Relaxed crystal structures

CuInGe2P4 (I-4), relaxed in r2SCAN:
{"group": "I-4", "cell": {"a": 5.52, "c": 10.82}, "sites": [["Cu", "2a", 0, 0, 0], ["Ge", "2b", 0, 0, 0.5], ["In", "2c", 0, 0.5, 0.25], ["Ge", "2d", 0, 0.5, 0.75], ["P", "8g", 0.2605, 0.2291, 0.115]]}

CuInGe2P4 (I-42m), relaxed in r2SCAN:
{"group": "I-42m", "cell": {"a": 5.437, "c": 11.168}, "sites": [["Cu", "2a", 0, 0, 0], ["In", "2b", 0, 0, 0.5], ["Ge", "4d", 0, 0.5, 0.25], ["P", "8i", 0.2288, 0.2288, 0.1261]]}

CuInSn2P4 (I-4), relaxed in r2SCAN:
{"group": "I-4", "cell": {"a": 5.722, "c": 11.427}, "sites": [["Cu", "2a", 0, 0, 0], ["Sn", "2b", 0, 0, 0.5], ["In", "2c", 0, 0.5, 0.25], ["Sn", "2d", 0, 0.5, 0.75], ["P", "8g", 0.2339, 0.2295, 0.1154]]}

CuIn2P5 (I-4), relaxed in r2SCAN:
{"group": "I-4", "cell": {"a": 5.567, "c": 10.857}, "sites": [["Cu", "2a", 0, 0, 0], ["In", "2b", 0, 0, 0.5], ["P", "2c", 0, 0.5, 0.25], ["In", "2d", 0, 0.5, 0.75], ["P", "8g", 0.1993, 0.2587, 0.1246]]}
